Relaxed surfaces of MnS4Ta4C2 (R-3m)

Miller indices refer to the conventional cell with roughly a = 3.3 Å, c = 51.9 Å. A slab's termination, or an adsorbate's site, needn't be the most stable one. Unless it was free, the lattice is the bulk crystal's, which may come from another functional.

A (0001) slab (4 C, 2 Mn, 8 S and 8 Ta atoms), relaxed in r2SCAN+rVV10:
22
Lattice="3.2968 0 0 -1.6484 2.8551 0 0 0 46.8173" pbc="T T F"
S 0 1.903 7.45
Ta 1.648 0.952 9.041
C 0 0 10.215
Ta 0 1.903 11.322
S 1.648 0.952 13.07
Mn 0 1.903 14.677
S 0 0 16.285
Ta 0 1.903 18.033
C 1.648 0.952 19.139
Ta 0 0 20.315
S 0 1.903 21.903
S 1.648 0.952 24.914
Ta 0 0 26.502
C 0 1.903 27.678
Ta 1.648 0.952 28.784
S 0 0 30.532
Mn 1.648 0.952 32.14
S 0 1.903 33.747
Ta 1.648 0.952 35.495
C 0 0 36.602
Ta 0 1.903 37.776
S 1.648 0.952 39.367

A (0001) slab with CO added as an adsorbate (13 C, 6 Mn, 1 O, 24 S and 24 Ta atoms), relaxed in r2SCAN+rVV10 with the first 57 atoms held:
68
Lattice="0 5.7102 0 -4.9452 2.8551 0 0 0 46.8173" pbc="T T F"
S -3.297 1.903 6.2
S 0 1.903 6.2
S -1.648 4.759 6.2
Ta -1.648 0.952 7.791
Ta -3.297 3.807 7.791
Ta 0 3.807 7.791
C 0 0 8.965
C -1.648 2.855 8.965
C -3.297 5.71 8.965
Ta -3.297 1.903 10.072
Ta 0 1.903 10.072
Ta -1.648 4.759 10.072
S -1.648 0.952 11.82
S -3.297 3.807 11.82
S 0 3.807 11.82
Mn -3.297 1.903 13.427
Mn 0 1.903 13.427
Mn -1.648 4.759 13.427
S 0 0 15.035
S -1.648 2.855 15.035
S -3.297 5.71 15.035
Ta -3.297 1.903 16.783
Ta 0 1.903 16.783
Ta -1.648 4.759 16.783
C -1.648 0.952 17.889
C -3.297 3.807 17.889
C 0 3.807 17.889
Ta 0 0 19.065
Ta -1.648 2.855 19.065
Ta -3.297 5.71 19.065
S -3.297 1.903 20.653
S 0 1.903 20.653
S -1.648 4.759 20.653
S -1.648 0.952 23.664
S -3.297 3.807 23.664
S 0 3.807 23.664
Ta 0 0 25.252
Ta -1.648 2.855 25.252
Ta -3.297 5.71 25.252
C -3.297 1.903 26.428
C 0 1.903 26.428
C -1.648 4.759 26.428
Ta -1.648 0.952 27.534
Ta -3.297 3.807 27.534
Ta 0 3.807 27.534
S 0 0 29.282
S -1.648 2.855 29.282
S -3.297 5.71 29.282
Mn -1.648 0.952 30.89
Mn -3.297 3.807 30.89
Mn 0 3.807 30.89
S -3.297 1.903 32.497
S 0 1.903 32.497
S -1.648 4.759 32.497
Ta -1.648 0.952 34.245
Ta -3.297 3.807 34.245
Ta 0 3.807 34.245
C 0 0 35.355
C -1.648 2.855 35.355
C -3.297 5.71 35.355
Ta -3.295 1.902 36.529
Ta -0.001 1.903 36.531
Ta -1.649 4.76 36.529
S -1.648 0.952 38.124
S -3.296 3.805 38.12
S -0.001 3.808 38.12
C -4.316 5.122 41.168
O -3.36 5.674 41.397
